Relaxed structures from a DFT study of the reaction Ru(EtCp)(dmpd)* + H* → Ru(EtCp)* + Hdmpd* on Ru(0001) precovered with 5.0 H per nm²

They can include metastable forms and reference structures, such as a clean host or a free molecule. Learned potentials proposed many of the starting structures, and made any amorphous part.

A slab (H8Ru100), relaxed in rev-vdW-DF2 with the first 50 atoms held:
108
Lattice="13.5531 0 0 -6.7765 11.7373 0 0 0 27.5" pbc="T T F"
Ru 0 1.565 6
Ru 2.711 1.565 6
Ru 5.421 1.565 6
Ru 8.132 1.565 6
Ru 10.842 1.565 6
Ru -1.355 3.912 6
Ru 1.355 3.912 6
Ru 4.066 3.912 6
Ru 6.777 3.912 6
Ru 9.487 3.912 6
Ru -2.711 6.26 6
Ru 0 6.26 6
Ru 2.711 6.26 6
Ru 5.421 6.26 6
Ru 8.132 6.26 6
Ru -4.066 8.607 6
Ru -1.355 8.607 6
Ru 1.355 8.607 6
Ru 4.066 8.607 6
Ru 6.776 8.607 6
Ru -5.421 10.955 6
Ru -2.711 10.955 6
Ru 0 10.955 6
Ru 2.711 10.955 6
Ru 5.421 10.955 6
Ru 1.355 0.782 8.138
Ru 4.066 0.782 8.138
Ru 6.777 0.782 8.138
Ru 9.487 0.782 8.138
Ru 12.198 0.782 8.138
Ru 0 3.13 8.138
Ru 2.711 3.13 8.138
Ru 5.421 3.13 8.138
Ru 8.132 3.13 8.138
Ru 10.843 3.13 8.138
Ru -1.355 5.477 8.138
Ru 1.355 5.477 8.138
Ru 4.066 5.477 8.138
Ru 6.777 5.477 8.138
Ru 9.487 5.477 8.138
Ru -2.711 7.825 8.138
Ru 0 7.825 8.138
Ru 2.711 7.825 8.138
Ru 5.421 7.825 8.138
Ru 8.132 7.825 8.138
Ru -4.066 10.172 8.138
Ru -1.355 10.172 8.138
Ru 1.355 10.172 8.138
Ru 4.066 10.172 8.138
Ru 6.777 10.172 8.138
Ru 0 1.561 10.275
Ru 2.709 1.565 10.25
Ru 5.421 1.561 10.272
Ru 8.139 1.561 10.257
Ru 10.837 1.565 10.263
Ru -1.355 3.914 10.268
Ru 1.358 3.914 10.275
Ru 4.067 3.912 10.281
Ru 6.778 3.912 10.282
Ru 9.488 3.913 10.278
Ru -2.704 6.26 10.264
Ru -0.007 6.263 10.265
Ru 2.706 6.256 10.263
Ru 5.422 6.26 10.257
Ru 8.139 6.254 10.26
Ru -4.066 8.606 10.275
Ru -1.353 8.602 10.264
Ru 1.354 8.607 10.274
Ru 4.069 8.605 10.277
Ru 6.776 8.602 10.274
Ru -5.417 10.957 10.275
Ru -2.704 10.957 10.27
Ru -0.006 10.959 10.271
Ru 2.707 10.958 10.269
Ru 5.423 10.957 10.27
Ru 4.048 0.794 12.35
Ru 9.496 0.789 12.331
Ru -0.007 3.134 12.333
Ru 10.858 3.123 12.332
Ru -1.353 5.47 12.331
Ru 1.333 5.485 12.349
Ru -2.706 7.822 12.332
Ru -0.003 7.82 12.333
Ru 1.348 10.174 12.348
Ru 1.365 0.811 12.354
Ru 6.79 0.797 12.352
Ru 12.178 0.811 12.352
Ru 2.697 3.107 12.353
Ru 5.427 3.106 12.359
Ru 8.146 3.103 12.355
Ru 4.063 5.498 12.373
Ru 6.782 5.494 12.374
Ru 9.513 5.483 12.352
Ru 2.701 7.811 12.352
Ru 5.416 7.804 12.355
Ru 8.151 7.809 12.352
Ru -4.039 10.16 12.352
Ru -1.352 10.151 12.352
Ru 4.052 10.177 12.373
Ru 6.782 10.169 12.402
H -0.001 0.023 13.414
H 2.688 4.705 13.411
H 5.424 4.717 13.417
H 8.157 4.702 13.411
H -5.393 9.378 13.427
H 2.681 9.406 13.431
H 5.423 9.393 13.423
H -1.354 11.734 13.408
